Relaxed surfaces of Pt8As8S16LiNa7 (P1)

Miller indices refer to the conventional cell with roughly a = 16.4 Å, b = 8.2 Å, c = 6.5 Å, alpha = 85.7°, beta = 94.5°, gamma = 90.9°. A slab's termination, or an adsorbate's site, needn't be the most stable one. Unless it was free, the lattice is the bulk crystal's, which may come from another functional.

A (-211) slab (24 As, 3 Li, 21 Na, 24 Pt and 48 S atoms), relaxed in r2SCAN+rVV10 with the first 44 atoms held:
120
Lattice="10.0638 0 0 3.085 18.85 0 0 0 28.2178" pbc="T T F"
S 0.466 2.312 11.632
S 3.758 7.026 11.627
S 10.342 16.454 11.621
S 3.644 3.6 12.04
S 6.93 8.319 12.044
S 3.48 17.725 11.998
S 10.222 13.045 12.06
Pt 2.34 1.856 12.944
Pt 5.627 6.573 12.945
Pt 8.924 11.292 12.941
Pt 12.231 15.998 12.915
Na 7.59 2.053 13.012
Na 10.877 6.798 13.016
Na 4.118 11.522 13.017
Na 7.425 16.239 13.005
S 5.386 14.145 13.198
S 8.852 4.685 13.297
S 2.083 9.425 13.282
S 8.68 18.809 13.316
As 1.139 0.003 13.884
As 4.422 4.738 13.909
As 7.717 9.46 13.906
As 11.025 14.195 13.912
As 4.241 1.365 14.34
As 4.057 15.518 14.311
As 7.515 6.086 14.353
As 10.805 10.81 14.355
S 9.382 0.684 14.941
S 2.645 5.502 14.968
S 5.951 10.245 14.969
S 9.305 15.063 14.991
Na 3.93 8.134 15.246
Na 7.251 12.902 15.226
Pt 5.542 3.133 15.303
Na 0.629 3.374 15.259
Pt 8.82 7.851 15.314
Pt 12.114 12.571 15.314
Pt 5.352 17.273 15.299
Li 10.645 17.48 15.36
S 3.442 0.252 16.209
S 6.715 4.961 16.22
S 10.007 9.675 16.215
S 3.264 14.388 16.181
S 6.643 1.524 16.586
S 7.309 1.094 7.536
S 10.611 5.799 7.532
S 7.203 15.192 7.479
S 3.768 10.561 7.554
Pt 6.166 13.368 8.436
Pt 9.599 3.952 8.476
Pt 2.807 8.68 8.482
Pt 9.382 18.099 8.479
S 5.946 6.732 8.749
S 9.322 11.442 8.721
S 2.663 1.999 8.78
Na 4.72 4.071 8.778
Na 8.032 8.806 8.762
Na 11.361 13.543 8.771
S 12.527 16.168 8.756
Na 4.517 18.185 8.8
As 8.266 2.116 9.287
As 1.496 6.828 9.284
As 4.817 11.558 9.264
As 8.084 16.227 9.256
As 7.99 12.807 9.727
As 1.351 3.392 9.779
As 4.633 8.107 9.766
As 11.218 17.537 9.763
S 6.594 2.926 10.489
S 9.895 7.657 10.483
S 3.234 12.504 10.495
S 6.349 16.912 10.459
Pt 9.356 0.5 10.722
Na 4.624 0.727 10.713
Pt 2.574 5.212 10.729
Na 7.923 5.502 10.7
Pt 5.872 9.916 10.705
Na 11.253 10.269 10.691
Pt 9.177 14.632 10.71
Li 4.704 14.714 10.781
S 7.091 11.704 11.561
S 9.841 6.252 16.686
S 3.06 10.973 16.691
S 6.363 15.692 16.689
Na 0.432 0.206 17.545
Pt 8.422 18.644 17.499
Pt 8.566 4.509 17.563
Na 3.679 4.923 17.569
Pt 1.787 9.229 17.57
Na 6.99 9.635 17.582
Pt 5.09 13.949 17.557
Na 10.303 14.347 17.573
S 11.632 16.934 17.665
S 1.74 2.762 17.823
S 5.019 7.504 17.814
S 8.319 12.236 17.799
As 7.276 2.708 18.466
As 10.564 7.458 18.529
As 3.797 12.188 18.523
As 7.126 16.918 18.509
As 10.309 18.191 18.935
Li 3.507 1.459 18.998
As 10.446 4.056 19.031
As 3.672 8.784 19.025
As 6.968 13.506 19.017
S 5.446 3.356 19.412
Na 3.322 15.657 19.446
Na 6.734 6.09 19.5
S 8.814 8.214 19.535
Na 10.068 10.876 19.505
S 12.129 12.979 19.533
S 5.431 17.81 19.5
Pt 8.448 1.225 19.784
Pt 1.652 5.94 19.826
Pt 4.942 10.667 19.825
Pt 8.261 15.379 19.8
S 9.737 16.912 20.68
S 9.762 2.834 20.772
S 3.031 7.531 20.768
S 6.337 12.249 20.759

A (-211) slab (40 As, 5 Li, 35 Na, 40 Pt and 80 S atoms), relaxed in r2SCAN+rVV10 with the first 80 atoms held:
200
Lattice="10.0638 0 0 3.085 18.85 0 0 0 37.3939" pbc="T T F"
As 4.241 1.365 14.34
As 4.057 15.518 14.311
As 7.515 6.086 14.353
As 10.805 10.81 14.355
S 9.382 0.684 14.941
S 2.645 5.502 14.968
S 5.951 10.245 14.969
S 9.305 15.063 14.991
Na 3.93 8.134 15.246
Na 7.251 12.902 15.226
Pt 5.542 3.133 15.303
Na 0.629 3.374 15.259
Pt 8.82 7.851 15.314
Pt 12.114 12.571 15.314
Pt 5.352 17.273 15.299
Li 10.645 17.48 15.36
S 3.442 0.252 16.209
S 6.715 4.961 16.22
S 10.007 9.675 16.215
S 3.264 14.388 16.181
S 6.643 1.524 16.586
S 9.893 6.248 16.628
S 3.115 10.967 16.632
S 6.407 15.694 16.648
Pt 8.589 4.504 17.532
Pt 1.812 9.221 17.533
Pt 5.109 13.941 17.529
Pt 8.416 18.647 17.503
Na 0.524 0.037 17.593
Na 3.775 4.702 17.6
Na 7.062 9.447 17.604
Na 10.366 14.171 17.605
S 11.634 16.794 17.786
S 1.78 2.608 17.905
S 5.036 7.334 17.885
S 8.331 12.074 17.87
As 7.388 2.652 18.472
As 10.671 7.386 18.497
As 3.902 12.109 18.494
As 7.21 16.844 18.5
As 10.49 4.014 18.928
As 3.7 8.735 18.941
As 6.99 13.459 18.943
As 10.306 18.167 18.899
S 5.567 3.333 19.529
S 8.894 8.15 19.556
S 2.136 12.893 19.557
S 5.49 17.711 19.579
Na 6.878 6.023 19.847
Na 10.178 10.783 19.834
Na 3.436 15.551 19.814
Pt 8.515 1.071 19.887
Li 3.745 1.279 19.949
Pt 1.727 5.781 19.891
Pt 5.005 10.5 19.902
Pt 8.299 15.22 19.902
S 9.69 2.901 20.797
S 2.9 7.61 20.808
S 6.192 12.324 20.803
S 9.512 17.037 20.769
S 2.828 4.173 21.174
S 6.078 8.897 21.216
S 9.364 13.616 21.22
S 12.656 18.343 21.236
Pt 1.516 2.446 22.091
Pt 4.774 7.153 22.12
Pt 8.061 11.87 22.121
Pt 11.358 16.59 22.117
Na 6.773 2.686 22.181
Na 10.024 7.351 22.188
Na 3.247 12.096 22.192
Na 6.551 16.819 22.193
S 4.734 0.592 22.374
S 8.028 5.256 22.493
S 11.285 9.983 22.473
S 4.516 14.722 22.458
As 0.31 0.642 23.088
As 3.572 5.301 23.06
As 6.855 10.035 23.085
As 10.151 14.758 23.082
S 10.594 5.764 7.539
S 7.174 15.161 7.496
S 7.263 1.074 7.552
S 3.724 10.557 7.595
Pt 9.602 3.905 8.476
Pt 2.802 8.643 8.497
Pt 6.159 13.328 8.457
Pt 9.366 18.061 8.489
S 5.967 6.707 8.739
S 9.327 11.39 8.743
S 12.529 16.143 8.697
S 2.687 1.948 8.77
Na 4.753 4.023 8.797
Na 8.053 8.763 8.803
Na 11.39 13.498 8.803
Na 4.547 18.124 8.833
As 8.267 2.072 9.289
As 1.504 6.776 9.285
As 4.811 11.526 9.296
As 8.085 16.178 9.267
As 7.989 12.757 9.737
As 11.228 17.491 9.735
As 1.365 3.334 9.764
As 4.644 8.067 9.761
S 6.623 2.895 10.525
S 9.925 7.612 10.514
S 6.371 16.856 10.508
S 3.259 12.492 10.555
Pt 9.355 0.447 10.716
Na 4.656 0.692 10.741
Pt 2.58 5.152 10.722
Na 7.955 5.465 10.722
Pt 5.864 9.878 10.725
Na 11.283 10.236 10.722
Pt 9.182 14.577 10.711
Li 4.8 14.648 10.841
S 0.478 2.242 11.604
S 3.771 6.95 11.596
S 7.084 11.667 11.577
S 10.367 16.381 11.578
S 3.467 17.712 12.046
S 3.634 3.579 12.091
S 6.917 8.3 12.091
S 10.21 13.024 12.116
Pt 12.234 15.966 12.918
Pt 2.338 1.824 12.951
Pt 5.625 6.54 12.951
Pt 8.919 11.26 12.955
Na 7.634 2.077 13.068
Na 10.924 6.821 13.069
Na 4.163 11.546 13.088
Na 7.48 16.261 13.073
S 2.108 9.446 13.337
S 5.432 14.153 13.292
S 8.875 4.707 13.353
S 8.703 18.83 13.371
As 4.413 4.724 13.923
As 7.707 9.445 13.921
As 11.018 14.184 13.925
As 4.214 18.84 13.897
As 3.397 1.951 23.472
As 6.667 6.653 23.496
As 9.941 11.374 23.514
As 3.166 16.096 23.516
S 8.656 1.522 24.105
S 1.767 6.027 24.056
S 5.09 10.829 24.092
S 8.399 15.57 24.096
Na 9.698 18.245 24.347
Li 10.032 4.016 24.425
Na 3.068 8.735 24.372
Na 6.373 13.489 24.369
Pt 4.666 3.707 24.469
Pt 7.946 8.418 24.468
Pt 11.223 13.137 24.486
Pt 4.455 17.857 24.483
S 2.603 0.816 25.305
S 5.859 5.535 25.332
S 9.132 10.246 25.344
S 12.424 14.959 25.344
S 5.687 2.124 25.844
S 9.01 6.799 25.771
S 2.183 11.535 25.846
S 5.468 16.256 25.848
Pt 4.415 0.379 26.704
Na 9.616 0.817 26.712
Pt 7.72 5.075 26.668
Na 2.83 5.522 26.692
Pt 10.969 9.791 26.713
Na 6.084 10.235 26.713
Pt 4.194 14.513 26.721
Na 9.399 14.947 26.729
S 0.876 3.403 26.775
S 7.433 12.808 26.945
S 10.733 17.539 26.933
S 4.15 8.065 26.954
As 9.674 7.999 27.628
As 6.431 3.348 27.675
As 2.908 12.747 27.685
As 6.205 17.476 27.678
As 9.622 4.627 28.087
Li 5.932 6.774 28.128
As 2.788 9.341 28.179
As 6.081 14.07 28.171
As 9.376 18.791 28.164
Na 2.619 2.108 28.562
S 7.852 8.666 28.577
Na 9.142 11.393 28.637
Na 12.476 16.174 28.64
S 4.73 4.231 28.656
S 11.224 13.508 28.689
S 4.471 18.273 28.678
Pt 7.587 1.808 28.949
Pt 10.849 6.509 28.937
Pt 4.062 11.222 28.976
Pt 7.352 15.951 28.974
S 9.091 3.319 29.821
S 2.116 8.108 29.916
S 5.457 12.803 29.909
S 8.761 17.522 29.902
